Relaxed structures from a DFT study of interstitial C inside the layer in free-standing monolayer 2H-MoTe2

They can include metastable forms and reference structures, such as a clean host or a free molecule. Learned potentials proposed many of the starting structures, and made any amorphous part.

A slab (CMo36Te72, charge +2), relaxed in r2SCAN+rVV10:
109
Lattice="21.2375 0 0 -10.6187 18.3922 0 0 0 20" pbc="T T F"
Te -0.13 2.123 8.096
Te -5.169 17.294 8.094
Te 3.553 1.999 8.23
Te 7.094 2.013 8.213
Te 10.621 2.048 8.194
Te 14.135 2.059 8.205
Te 17.639 2.079 8.202
Te 1.731 5.075 8.215
Te 5.288 5.083 8.196
Te 8.836 5.106 8.207
Te 12.366 5.125 8.202
Te 15.886 5.138 8.191
Te -1.826 5.15 8.202
Te 3.534 8.149 8.211
Te -3.561 8.194 8.205
Te -0.007 8.17 8.196
Te 7.077 8.164 8.206
Te 10.608 8.185 8.197
Te 14.137 8.193 8.202
Te -5.308 11.242 8.194
Te -1.752 11.228 8.202
Te 1.788 11.226 8.207
Te 5.327 11.234 8.205
Te 8.861 11.253 8.206
Te 12.389 11.259 8.207
Te -7.041 14.314 8.213
Te -3.493 14.273 8.21
Te 0.036 14.289 8.195
Te 3.565 14.303 8.207
Te 7.102 14.33 8.21
Te 10.635 14.343 8.196
Te -8.799 17.388 8.23
Te -1.715 17.353 8.211
Te 1.793 17.368 8.202
Te 5.314 17.386 8.196
Te 8.864 17.428 8.215
Mo 10.653 0.012 10
Mo 14.171 0.009 10
Mo 17.683 0.043 10
Mo -0.003 0.203 10
C 2.092 0.845 10
Mo 1.596 2.974 10
Mo 5.306 3.036 10
Mo 8.852 3.054 10
Mo 12.367 3.081 10
Mo 15.891 3.108 10
Mo 19.434 3.09 10
Mo -0.042 6.13 10
Mo 3.521 6.085 10
Mo 7.052 6.11 10
Mo 10.6 6.146 10
Mo 17.647 6.149 10
Mo 14.133 6.15 10
Mo -1.768 9.188 10
Mo 1.763 9.173 10.001
Mo 5.311 9.183 10
Mo 8.848 9.201 10
Mo 12.37 9.212 10
Mo 15.908 9.214 10
Mo -3.529 12.233 10
Mo -7.064 12.271 10
Mo 0.019 12.254 10.001
Mo 3.562 12.253 10.001
Mo 7.096 12.275 10
Mo 10.628 12.302 10
Mo -5.254 15.345 10
Mo -1.722 15.304 10
Mo 1.79 15.322 10
Mo -8.821 15.351 10
Mo 5.33 15.351 10
Mo 8.884 15.373 10
Mo -6.798 18.234 10
Mo -3.524 18.342 10
Te 3.554 1.999 11.77
Te 7.094 2.013 11.787
Te 10.621 2.048 11.806
Te 14.135 2.059 11.795
Te 17.639 2.079 11.799
Te -1.826 5.15 11.799
Te 1.731 5.074 11.786
Te 5.288 5.083 11.804
Te 8.836 5.106 11.793
Te 12.365 5.125 11.798
Te 15.885 5.138 11.81
Te 3.534 8.149 11.79
Te -3.561 8.194 11.796
Te -0.007 8.17 11.804
Te 7.078 8.164 11.794
Te 10.608 8.185 11.803
Te 14.137 8.193 11.798
Te -5.308 11.242 11.806
Te -1.752 11.228 11.798
Te 1.788 11.226 11.794
Te 5.327 11.234 11.796
Te 8.861 11.253 11.794
Te 12.389 11.259 11.794
Te -7.041 14.314 11.787
Te -3.493 14.273 11.79
Te 0.036 14.289 11.806
Te 3.565 14.303 11.793
Te 7.103 14.33 11.79
Te 10.635 14.343 11.804
Te -8.799 17.388 11.77
Te -1.715 17.353 11.79
Te 1.793 17.368 11.798
Te 5.314 17.386 11.804
Te 8.864 17.428 11.786
Te -0.13 2.123 11.904
Te -5.17 17.294 11.906

A slab (CMo36Te72), relaxed in r2SCAN+rVV10:
109
Lattice="21.2375 0 0 -10.6187 18.3922 0 0 0 20" pbc="T T F"
Te -0.22 2.02 7.997
Te -5.206 17.329 8.11
Te 7.12 2.024 8.173
Te 10.629 2.039 8.194
Te 14.124 2.039 8.206
Te 17.611 2.051 8.212
Te -1.798 5.103 8.22
Te 5.351 5.128 8.169
Te 8.859 5.102 8.226
Te 12.381 5.116 8.208
Te 15.896 5.119 8.19
Te 0.01 8.147 8.185
Te -3.54 8.17 8.22
Te 3.55 8.163 8.194
Te 7.086 8.191 8.215
Te 10.619 8.185 8.2
Te 14.151 8.186 8.211
Te -5.305 11.24 8.199
Te -1.756 11.219 8.21
Te 1.779 11.211 8.223
Te 5.316 11.242 8.197
Te 8.857 11.257 8.212
Te 12.392 11.259 8.212
Te -7.055 14.331 8.231
Te -3.507 14.28 8.209
Te 0.017 14.284 8.196
Te 3.539 14.294 8.209
Te 7.069 14.311 8.208
Te 10.614 14.333 8.192
Te -8.845 17.395 8.235
Te -1.739 17.361 8.23
Te 1.773 17.355 8.203
Te 5.281 17.365 8.195
Te 8.803 17.375 8.206
Te 3.577 2.094 8.326
Te 1.786 4.991 8.321
Mo 10.654 0.01 10.003
Mo 17.64 0.007 10.001
Mo 21.134 0.144 9.999
C 1.986 0.847 9.999
Mo 1.338 2.761 10
Mo 8.867 3.02 10.002
Mo 19.432 3.013 10.001
Mo 5.486 3.145 10.001
Mo 12.37 3.067 10.003
Mo 15.866 3.093 10.002
Mo -0.046 6.144 10.001
Mo 7.08 6.141 10.002
Mo 10.63 6.149 10.002
Mo 14.152 6.137 10.002
Mo 17.655 6.111 10.002
Mo 3.657 6.152 10.001
Mo 1.767 9.145 10.002
Mo -5.315 9.21 10.002
Mo -1.74 9.176 10.002
Mo 5.301 9.218 10.001
Mo 8.865 9.211 10.001
Mo 12.379 9.21 10.002
Mo -3.534 12.238 10.002
Mo -7.062 12.268 10.001
Mo 0.006 12.255 10.003
Mo 3.558 12.252 10.002
Mo 7.074 12.27 10.001
Mo 10.625 12.303 10.001
Mo -1.738 15.295 10.003
Mo 1.768 15.313 10.003
Mo 5.3 15.337 10.002
Mo 8.846 15.329 10
Mo -5.248 15.358 10.001
Mo 12.37 15.351 10
Mo -6.86 18.243 10
Mo -3.547 18.381 10.002
Mo 3.53 18.381 10.003
Te 3.576 2.094 11.675
Te 1.785 4.99 11.68
Te 7.118 2.024 11.83
Te 10.628 2.039 11.812
Te 14.124 2.039 11.799
Te 17.612 2.05 11.791
Te -1.797 5.102 11.782
Te 5.35 5.128 11.833
Te 8.858 5.102 11.778
Te 12.381 5.116 11.797
Te 15.896 5.119 11.814
Te 0.01 8.146 11.818
Te -3.54 8.17 11.784
Te 3.55 8.162 11.809
Te 7.086 8.191 11.787
Te 10.619 8.186 11.804
Te 14.151 8.186 11.793
Te -5.306 11.241 11.805
Te -1.757 11.218 11.795
Te 1.78 11.21 11.782
Te 5.317 11.242 11.806
Te 8.857 11.258 11.79
Te 12.391 11.26 11.79
Te -7.056 14.331 11.771
Te -3.508 14.28 11.795
Te 0.017 14.284 11.809
Te 3.54 14.294 11.796
Te 7.07 14.311 11.794
Te 10.614 14.334 11.808
Te -8.846 17.394 11.764
Te -1.74 17.361 11.775
Te 1.774 17.355 11.803
Te 5.282 17.365 11.809
Te 8.805 17.375 11.794
Te -5.208 17.329 11.891
Te -0.219 2.019 12.003

A slab (CMo36Te72, net moment 2 μB), relaxed in r2SCAN+rVV10:
109
Lattice="21.2375 0 0 -10.6187 18.3922 0 0 0 20" pbc="T T F"
Te -0.188 2.08 8.036
Te -5.198 17.317 8.109
Te 7.112 2.016 8.198
Te 10.628 2.04 8.192
Te 14.134 2.041 8.205
Te 17.633 2.044 8.219
Te -1.79 5.126 8.215
Te 5.312 5.107 8.184
Te 8.85 5.102 8.213
Te 12.381 5.115 8.208
Te 15.904 5.12 8.191
Te -3.54 8.18 8.219
Te 0.005 8.184 8.177
Te 3.542 8.178 8.191
Te 7.08 8.174 8.218
Te 10.617 8.182 8.2
Te 14.152 8.185 8.206
Te -5.304 11.241 8.196
Te -1.756 11.233 8.202
Te 1.782 11.229 8.217
Te 5.322 11.243 8.2
Te 8.858 11.252 8.208
Te 12.392 11.255 8.212
Te -7.05 14.32 8.221
Te -3.504 14.281 8.21
Te 0.023 14.29 8.193
Te 3.548 14.299 8.205
Te 7.086 14.321 8.213
Te 10.625 14.332 8.196
Te -8.82 17.378 8.223
Te -1.731 17.355 8.215
Te 1.778 17.359 8.204
Te 5.282 17.361 8.181
Te 8.838 17.403 8.219
Te 3.561 2.052 8.271
Te 1.761 5.05 8.284
Mo 10.645 0.009 10
Mo -0.026 0.148 10
C 1.998 0.857 10
Mo 1.466 2.871 10
Mo 8.871 3.041 10
Mo 19.436 3.049 10
Mo 5.4 3.089 10
Mo 12.372 3.064 10
Mo 15.878 3.091 10
Mo 7.072 6.115 10
Mo 10.616 6.143 10
Mo 14.153 6.139 10
Mo 17.662 6.123 10
Mo -0.044 6.194 10
Mo 3.607 6.165 10
Mo -5.318 9.213 9.999
Mo -1.744 9.199 10
Mo 1.768 9.171 10
Mo 5.299 9.209 10
Mo 8.86 9.205 10
Mo 12.381 9.204 10
Mo -3.532 12.239 9.999
Mo -7.059 12.267 10
Mo 0.007 12.263 10
Mo 3.561 12.26 10
Mo 7.085 12.269 10
Mo 10.624 12.294 10
Mo -8.844 15.338 10
Mo -1.73 15.302 10
Mo 1.775 15.314 10
Mo 5.304 15.343 10
Mo 8.867 15.346 10
Mo -5.254 15.351 10
Mo -6.845 18.25 10
Mo -3.53 18.355 10
Mo 3.54 18.382 10
Mo 7.008 18.379 10
Te 3.561 2.052 11.729
Te 1.761 5.05 11.716
Te 7.112 2.016 11.801
Te 10.628 2.04 11.807
Te 14.134 2.041 11.795
Te 17.632 2.044 11.781
Te -1.791 5.126 11.785
Te 5.312 5.107 11.816
Te 8.851 5.102 11.786
Te 12.381 5.115 11.791
Te 15.904 5.12 11.808
Te -3.54 8.18 11.781
Te 0.005 8.184 11.823
Te 3.542 8.178 11.809
Te 7.08 8.174 11.782
Te 10.617 8.182 11.8
Te 14.152 8.184 11.793
Te -5.304 11.241 11.803
Te -1.756 11.233 11.797
Te 1.782 11.229 11.783
Te 5.322 11.243 11.8
Te 8.858 11.252 11.792
Te 12.392 11.255 11.787
Te -7.05 14.32 11.779
Te -3.504 14.281 11.789
Te 0.023 14.29 11.806
Te 3.548 14.299 11.795
Te 7.086 14.321 11.787
Te 10.626 14.332 11.804
Te -8.82 17.378 11.777
Te -1.731 17.355 11.784
Te 1.778 17.359 11.795
Te 5.282 17.361 11.819
Te 8.838 17.403 11.781
Te -5.198 17.317 11.89
Te -0.188 2.08 11.964

A slab (CMo36Te72), relaxed in r2SCAN+rVV10:
109
Lattice="21.2375 0 0 -10.6187 18.3922 0 0 0 20" pbc="T T F"
Te 1.773 5.153 8.147
Te -5.264 17.346 8.148
Te 7.097 2.03 8.21
Te 10.629 2.042 8.207
Te 14.158 2.042 8.209
Te 17.691 2.031 8.211
Te -0.032 2.064 8.215
Te 3.582 2.063 8.215
Te -1.762 5.124 8.21
Te 5.309 5.124 8.209
Te 8.852 5.108 8.214
Te 12.393 5.109 8.211
Te 15.933 5.107 8.213
Te -3.538 8.178 8.208
Te 0.003 8.185 8.213
Te 3.545 8.186 8.215
Te 7.085 8.179 8.208
Te 10.623 8.174 8.21
Te 14.162 8.173 8.212
Te -5.302 11.235 8.207
Te -1.762 11.241 8.211
Te 1.775 11.246 8.21
Te 5.311 11.242 8.211
Te 8.85 11.236 8.21
Te 12.392 11.241 8.215
Te -7.058 14.299 8.212
Te -3.525 14.297 8.216
Te 0.011 14.301 8.209
Te 3.54 14.302 8.211
Te 7.075 14.299 8.217
Te 10.608 14.301 8.211
Te -8.842 17.326 8.217
Te 8.816 17.349 8.15
Te -1.753 17.364 8.215
Te 1.776 17.366 8.212
Te 5.304 17.365 8.214
Mo 10.632 0.004 10.006
Mo 14.157 0.002 10.007
C 1.777 1.021 9.993
Mo 5.345 3.082 9.998
Mo 8.862 3.057 10.003
Mo 12.392 3.065 10.006
Mo 15.926 3.059 10.004
Mo 19.444 3.082 9.999
Mo 1.775 3.183 9.994
Mo -3.534 6.139 10.004
Mo 0.03 6.133 10
Mo 3.517 6.131 10
Mo 7.08 6.14 10.003
Mo 10.624 6.132 10.005
Mo 14.163 6.13 10.006
Mo -5.306 9.196 10.006
Mo -1.771 9.199 10.006
Mo 1.773 9.208 10.005
Mo 5.32 9.202 10.006
Mo 8.854 9.195 10.006
Mo 12.391 9.194 10.006
Mo -7.064 12.257 10.005
Mo -3.535 12.251 10.007
Mo 0.008 12.263 10.009
Mo 3.542 12.262 10.009
Mo 7.082 12.253 10.007
Mo 10.614 12.26 10.005
Mo -5.289 15.347 10.002
Mo -1.752 15.318 10.007
Mo 1.774 15.322 10.009
Mo 5.304 15.322 10.007
Mo 8.841 15.349 10.003
Mo 12.393 15.29 10.001
Mo -6.969 18.331 9.996
Mo 10.522 18.334 9.996
Mo -3.545 18.366 10.001
Mo 7.094 18.368 10.003
Te 7.093 2.03 11.791
Te 10.627 2.043 11.803
Te 14.16 2.044 11.802
Te 17.696 2.032 11.792
Te -0.029 2.064 11.776
Te 3.581 2.063 11.775
Te -1.759 5.121 11.791
Te 1.773 5.146 11.85
Te 5.307 5.121 11.791
Te 8.85 5.107 11.793
Te 12.393 5.109 11.8
Te 15.935 5.107 11.796
Te -3.537 8.176 11.802
Te 0.004 8.18 11.795
Te 3.544 8.18 11.793
Te 7.085 8.176 11.802
Te 10.623 8.173 11.801
Te 14.162 8.173 11.8
Te -5.303 11.235 11.804
Te -1.763 11.239 11.803
Te 1.775 11.243 11.806
Te 5.312 11.24 11.804
Te 8.851 11.236 11.803
Te 12.393 11.242 11.795
Te -7.059 14.303 11.793
Te -3.528 14.299 11.795
Te 0.009 14.302 11.807
Te 3.541 14.302 11.806
Te 7.079 14.301 11.795
Te 10.609 14.304 11.795
Te -8.842 17.329 11.777
Te -1.757 17.366 11.795
Te 1.775 17.368 11.803
Te 5.308 17.367 11.797
Te -5.27 17.35 11.853
Te 8.822 17.353 11.852

A slab (CMo36Te72, charge +1, net moment 1 μB), relaxed in r2SCAN+rVV10:
109
Lattice="21.2375 0 0 -10.6187 18.3922 0 0 0 20" pbc="T T F"
Te -5.205 17.312 8.113
Te 3.555 2.021 8.222
Te 7.088 2.019 8.214
Te 10.622 2.044 8.196
Te -0.101 2.104 8.153
Te 14.143 2.05 8.202
Te 17.659 2.054 8.204
Te -1.796 5.141 8.204
Te 1.748 5.104 8.183
Te 5.295 5.096 8.202
Te 8.842 5.104 8.207
Te 12.377 5.117 8.202
Te 15.907 5.123 8.199
Te -3.551 8.187 8.202
Te -0.003 8.176 8.2
Te 3.538 8.159 8.211
Te 7.08 8.168 8.204
Te 10.615 8.179 8.199
Te 14.148 8.184 8.202
Te -5.306 11.24 8.196
Te -1.757 11.232 8.202
Te 1.782 11.233 8.203
Te 5.32 11.235 8.202
Te 8.857 11.245 8.204
Te 12.391 11.252 8.207
Te -7.052 14.313 8.214
Te -3.507 14.283 8.209
Te 0.025 14.293 8.196
Te 3.554 14.301 8.203
Te 7.093 14.317 8.21
Te 10.625 14.327 8.201
Te -8.819 17.372 8.223
Te -1.732 17.357 8.209
Te 1.784 17.366 8.202
Te 5.308 17.375 8.2
Te 8.844 17.395 8.182
Mo 10.643 0.007 9.999
Mo 14.163 0.005 9.998
Mo 17.694 0.006 9.999
Mo 21.192 0.064 10
C 1.989 0.896 10.002
Mo 1.693 3.074 10.001
Mo 5.311 3.051 10
Mo 8.854 3.054 9.999
Mo 12.376 3.072 9.998
Mo 15.903 3.082 9.999
Mo 19.42 3.095 10
Mo -0.006 6.134 9.999
Mo 3.518 6.099 9.999
Mo 7.064 6.12 9.999
Mo 10.61 6.137 9.998
Mo 14.145 6.141 9.998
Mo 17.673 6.147 9.999
Mo -1.77 9.193 9.998
Mo 1.767 9.188 9.998
Mo 5.314 9.189 9.998
Mo 8.851 9.197 9.998
Mo 12.38 9.204 9.998
Mo 15.918 9.207 9.998
Mo -3.532 12.241 9.999
Mo -7.064 12.266 9.999
Mo 0.014 12.257 9.998
Mo 3.553 12.256 9.998
Mo 7.089 12.264 9.998
Mo 10.622 12.284 9.998
Mo -8.834 15.336 10
Mo -5.267 15.347 10
Mo -1.735 15.309 9.999
Mo 1.783 15.32 9.998
Mo 5.317 15.336 9.998
Mo 8.867 15.365 9.999
Mo -6.858 18.267 10.001
Mo -3.534 18.348 10
Te 3.555 2.021 11.778
Te 7.089 2.019 11.785
Te 10.622 2.044 11.801
Te -0.102 2.105 11.848
Te 14.143 2.05 11.795
Te 17.658 2.054 11.794
Te -1.797 5.141 11.795
Te 1.748 5.106 11.817
Te 5.296 5.096 11.797
Te 8.842 5.105 11.79
Te 12.377 5.117 11.794
Te 15.907 5.123 11.798
Te -3.551 8.187 11.795
Te -0.003 8.177 11.798
Te 3.538 8.16 11.787
Te 7.08 8.168 11.793
Te 10.615 8.179 11.797
Te 14.148 8.184 11.794
Te -5.306 11.24 11.801
Te -1.757 11.232 11.795
Te 1.782 11.233 11.793
Te 5.32 11.236 11.794
Te 8.857 11.245 11.792
Te 12.391 11.252 11.79
Te -7.052 14.312 11.785
Te -3.507 14.282 11.789
Te 0.025 14.293 11.801
Te 3.554 14.301 11.793
Te 7.093 14.316 11.786
Te 10.624 14.327 11.796
Te -8.819 17.372 11.778
Te -1.731 17.357 11.789
Te 1.785 17.366 11.795
Te 5.307 17.374 11.797
Te 8.843 17.394 11.817
Te -5.204 17.312 11.887

A slab (CMo36Te72, charge +1, net moment 1 μB), relaxed in r2SCAN+rVV10:
109
Lattice="21.2375 0 0 -10.6187 18.3922 0 0 0 20" pbc="T T F"
Te -0.184 2.057 8.028
Te -5.189 17.31 8.103
Te 7.117 2.011 8.19
Te 10.628 2.042 8.193
Te 14.129 2.047 8.202
Te 17.626 2.064 8.21
Te -1.813 5.122 8.207
Te 5.313 5.1 8.181
Te 8.847 5.103 8.213
Te 12.373 5.12 8.204
Te 15.89 5.127 8.188
Te -3.549 8.18 8.214
Te 0.001 8.159 8.188
Te 3.542 8.167 8.189
Te 7.081 8.172 8.212
Te 10.613 8.184 8.197
Te 14.144 8.189 8.204
Te -5.306 11.24 8.195
Te -1.755 11.223 8.202
Te 1.783 11.218 8.215
Te 5.323 11.237 8.199
Te 8.859 11.253 8.207
Te 12.391 11.259 8.209
Te -7.049 14.321 8.222
Te -3.5 14.275 8.208
Te 0.027 14.285 8.193
Te 3.552 14.297 8.205
Te 7.085 14.318 8.208
Te 10.624 14.336 8.193
Te -8.822 17.39 8.234
Te -1.726 17.353 8.217
Te 1.784 17.36 8.201
Te 5.299 17.374 8.194
Te 8.835 17.396 8.21
Te 3.568 2.046 8.281
Te 1.755 5.032 8.282
Mo 10.653 0.009 10
Mo 14.161 -0.001 9.999
Mo 17.663 0.02 10
Mo -0.056 0.174 10
C 2.048 0.872 10.001
Mo 1.417 2.84 10
Mo 8.864 3.04 10
Mo 19.443 3.048 10
Mo 5.41 3.081 10
Mo 12.37 3.072 10
Mo 15.874 3.1 9.999
Mo -0.059 6.143 9.999
Mo 3.6 6.148 10
Mo 7.066 6.116 10
Mo 10.611 6.146 10
Mo 14.142 6.144 9.999
Mo 17.651 6.123 9.999
Mo -1.751 9.185 9.999
Mo 1.769 9.156 9.999
Mo 5.302 9.198 9.999
Mo 8.856 9.205 9.999
Mo 12.375 9.209 9.999
Mo 15.914 9.211 9.999
Mo -3.53 12.234 9.999
Mo -7.062 12.268 10
Mo 0.01 12.253 9.999
Mo 3.561 12.253 9.999
Mo 7.086 12.27 9.999
Mo 10.625 12.3 10
Mo -8.846 15.348 10
Mo -5.25 15.35 10
Mo -1.729 15.298 10
Mo 1.78 15.315 9.999
Mo 5.314 15.342 9.999
Mo 8.864 15.346 10
Mo -6.829 18.24 10.001
Mo -3.531 18.358 10
Te 3.568 2.046 11.72
Te 1.755 5.033 11.717
Te 7.117 2.011 11.81
Te 10.628 2.042 11.807
Te 14.13 2.047 11.797
Te 17.626 2.064 11.789
Te -1.813 5.123 11.792
Te 5.313 5.101 11.819
Te 8.847 5.103 11.787
Te 12.373 5.12 11.795
Te 15.89 5.127 11.811
Te -3.549 8.18 11.784
Te 0.001 8.159 11.811
Te 3.542 8.167 11.809
Te 7.081 8.173 11.786
Te 10.613 8.184 11.802
Te 14.144 8.189 11.795
Te -5.306 11.24 11.804
Te -1.755 11.223 11.796
Te 1.783 11.218 11.783
Te 5.323 11.237 11.799
Te 8.859 11.253 11.792
Te 12.391 11.258 11.79
Te -7.049 14.321 11.778
Te -3.5 14.275 11.791
Te 0.028 14.285 11.806
Te 3.552 14.297 11.794
Te 7.085 14.317 11.791
Te 10.624 14.336 11.806
Te -8.823 17.39 11.766
Te -1.725 17.353 11.782
Te 1.784 17.36 11.798
Te 5.298 17.374 11.805
Te 8.834 17.396 11.79
Te -5.189 17.31 11.898
Te -0.185 2.057 11.972

A slab (CMo36Te72, charge +1, net moment 1 μB), relaxed in HSE06:
109
Lattice="21.0747 0 0 -10.5374 18.2512 0 0 0 20" pbc="T T F"
Te -0.185 2.038 8.039
Te -5.148 17.175 8.109
Te 7.063 1.996 8.198
Te 10.548 2.024 8.197
Te 14.02 2.03 8.209
Te 17.488 2.047 8.221
Te -1.801 5.084 8.213
Te 5.272 5.064 8.187
Te 8.781 5.062 8.22
Te 12.279 5.08 8.214
Te 15.766 5.087 8.195
Te -3.523 8.117 8.224
Te 0 8.098 8.194
Te 3.515 8.108 8.194
Te 7.027 8.111 8.223
Te 10.532 8.121 8.204
Te 14.035 8.126 8.211
Te -1.742 11.137 8.208
Te 1.768 11.132 8.225
Te -5.266 11.154 8.2
Te 5.282 11.153 8.205
Te 8.791 11.167 8.214
Te 12.295 11.172 8.218
Te -6.997 14.212 8.23
Te -3.473 14.163 8.217
Te 0.026 14.175 8.199
Te 3.523 14.187 8.211
Te 7.03 14.207 8.218
Te 10.541 14.224 8.198
Te -1.713 17.219 8.226
Te 1.77 17.225 8.21
Te 5.256 17.239 8.2
Te -8.757 17.26 8.248
Te 8.762 17.259 8.214
Te 3.531 2.03 8.301
Te 1.741 5.001 8.291
Mo 10.571 0.01 10
Mo 17.526 0.014 10
Mo -0.065 0.164 10
C 2.035 0.87 10.001
Mo 1.394 2.824 10
Mo 8.802 3.014 10
Mo 12.274 3.044 10
Mo 19.29 3.028 10
Mo 5.369 3.061 10
Mo 15.748 3.076 10
Mo -0.065 6.1 10
Mo 3.577 6.107 10
Mo 7.012 6.066 10
Mo 10.529 6.1 10
Mo 14.036 6.097 10
Mo 17.515 6.072 10
Mo -1.735 9.118 10
Mo 1.755 9.082 10
Mo 5.26 9.133 10
Mo 8.791 9.135 10
Mo 12.279 9.136 10
Mo 15.79 9.143 10
Mo -3.505 12.137 10
Mo -7.006 12.174 10
Mo 0.007 12.161 9.999
Mo 3.536 12.16 9.999
Mo 7.031 12.173 10
Mo 10.542 12.207 10
Mo -8.783 15.228 10
Mo -5.21 15.23 10
Mo -1.714 15.178 10
Mo 1.765 15.194 9.999
Mo 5.27 15.225 10
Mo 8.798 15.229 10
Mo -6.775 18.096 10
Mo -3.505 18.216 10
Mo 3.516 18.249 10
Te 3.531 2.03 11.699
Te 1.741 5.001 11.708
Te 7.064 1.996 11.802
Te 10.548 2.024 11.802
Te 14.02 2.03 11.791
Te 17.488 2.047 11.779
Te -1.801 5.084 11.787
Te 5.272 5.065 11.813
Te 8.781 5.062 11.779
Te 12.279 5.08 11.786
Te 15.766 5.087 11.805
Te -3.523 8.117 11.775
Te -0.001 8.098 11.806
Te 3.515 8.108 11.805
Te 7.027 8.111 11.777
Te 10.532 8.121 11.796
Te 14.035 8.126 11.788
Te -1.742 11.137 11.791
Te 1.768 11.132 11.774
Te -5.266 11.153 11.799
Te 5.281 11.153 11.795
Te 8.791 11.167 11.785
Te 12.295 11.172 11.781
Te -6.997 14.212 11.77
Te -3.473 14.163 11.783
Te 0.027 14.175 11.8
Te 3.523 14.187 11.787
Te 7.03 14.207 11.781
Te 10.541 14.224 11.801
Te -1.713 17.219 11.774
Te 1.77 17.225 11.789
Te 5.256 17.239 11.799
Te -8.757 17.26 11.752
Te 8.762 17.259 11.786
Te -5.147 17.174 11.891
Te -0.185 2.038 11.961

A slab (CMo36Te72, charge -1, net moment 1 μB), relaxed in r2SCAN+rVV10:
109
Lattice="21.2375 0 0 -10.6187 18.3922 0 0 0 20" pbc="T T F"
Te -0.189 2.104 7.951
Te -5.227 17.331 8.119
Te 7.124 2.009 8.171
Te 10.633 2.035 8.191
Te 14.142 2.036 8.206
Te 17.643 2.051 8.215
Te -1.797 5.126 8.216
Te 5.328 5.116 8.188
Te 8.851 5.094 8.22
Te 12.383 5.111 8.204
Te 15.903 5.12 8.183
Te -3.538 8.181 8.213
Te 0.007 8.172 8.177
Te 3.542 8.195 8.172
Te 7.074 8.183 8.213
Te 10.614 8.178 8.197
Te 14.153 8.182 8.206
Te -5.302 11.238 8.193
Te -1.758 11.232 8.202
Te 1.775 11.229 8.215
Te 5.311 11.245 8.189
Te 8.849 11.25 8.213
Te 12.395 11.251 8.214
Te -7.047 14.313 8.209
Te -3.515 14.287 8.214
Te 0.016 14.294 8.189
Te 3.545 14.303 8.21
Te 7.066 14.302 8.188
Te 10.617 14.31 8.179
Te -1.742 17.359 8.223
Te 1.778 17.358 8.198
Te 5.296 17.364 8.18
Te 3.564 2.092 8.313
Te 1.782 5.037 8.312
Te -8.875 17.363 8.268
Te 8.855 17.378 8.264
Mo 10.653 0.006 9.998
Mo 17.625 0.007 9.998
Mo -0.067 0.326 10.001
C 1.962 0.875 10.003
Mo 1.364 2.823 10.001
Mo 8.87 3.017 9.999
Mo 19.465 3.042 9.998
Mo 5.482 3.097 10.002
Mo 12.378 3.061 9.996
Mo 15.886 3.1 9.996
Mo 7.079 6.133 9.998
Mo 10.625 6.139 9.996
Mo 14.156 6.133 9.995
Mo 17.651 6.127 9.996
Mo -0.051 6.18 9.997
Mo 3.629 6.216 9.998
Mo -5.313 9.211 9.996
Mo -1.741 9.195 9.996
Mo 1.767 9.168 9.996
Mo 5.288 9.225 9.996
Mo 8.855 9.201 9.996
Mo 12.38 9.198 9.996
Mo -3.533 12.237 9.998
Mo -7.049 12.265 9.999
Mo 0.002 12.268 9.996
Mo 3.556 12.256 9.995
Mo 7.058 12.272 9.996
Mo 10.624 12.286 9.998
Mo 8.841 15.245 9.999
Mo -1.735 15.301 9.999
Mo 1.766 15.319 9.997
Mo 5.317 15.342 9.996
Mo 12.388 15.257 10.001
Mo -5.267 15.352 10.002
Mo -6.875 18.26 10.004
Mo -3.542 18.368 10.002
Mo 3.543 18.371 9.996
Te 3.563 2.094 11.693
Te 1.781 5.04 11.685
Te -8.877 17.363 11.737
Te 8.852 17.377 11.735
Te 7.126 2.01 11.831
Te 10.636 2.036 11.804
Te 14.142 2.036 11.786
Te 17.641 2.052 11.779
Te -1.798 5.128 11.777
Te 5.328 5.12 11.81
Te 8.852 5.096 11.775
Te 12.383 5.111 11.788
Te 15.902 5.121 11.808
Te -3.538 8.181 11.778
Te 0.007 8.174 11.815
Te 3.542 8.197 11.82
Te 7.074 8.184 11.779
Te 10.614 8.178 11.794
Te 14.153 8.181 11.785
Te -5.302 11.236 11.802
Te -1.757 11.231 11.792
Te 1.775 11.229 11.776
Te 5.311 11.245 11.802
Te 8.848 11.249 11.78
Te 12.394 11.249 11.781
Te -7.047 14.31 11.793
Te -3.513 14.284 11.786
Te 0.018 14.293 11.805
Te 3.545 14.303 11.782
Te 7.064 14.301 11.806
Te 10.615 14.307 11.819
Te -1.739 17.358 11.776
Te 1.78 17.358 11.796
Te 5.295 17.363 11.813
Te -5.225 17.329 11.886
Te -0.192 2.106 12.049
